Relaxed surfaces of S4In3Cu (R3m)

Miller indices refer to the conventional cell with roughly a = 3.8 Å, c = 37.2 Å. A slab's termination, or an adsorbate's site, needn't be the most stable one. Unless it was free, the lattice is the bulk crystal's, which may come from another functional.

A (0001) slab (1 Cu, 3 In and 4 S atoms), relaxed in r2SCAN with the first 4 atoms held:
8
Lattice="3.8038 0 0 -1.9019 3.2942 0 0 0 25.5356" pbc="T T F"
S 1.902 1.098 10.213
Cu 0 0 11.21
S 0 0 13.421
In 0 2.196 14.763
S 0 2.196 6.637
In 1.902 1.098 7.821
S 1.902 1.098 16.462
In 0 0 18.29
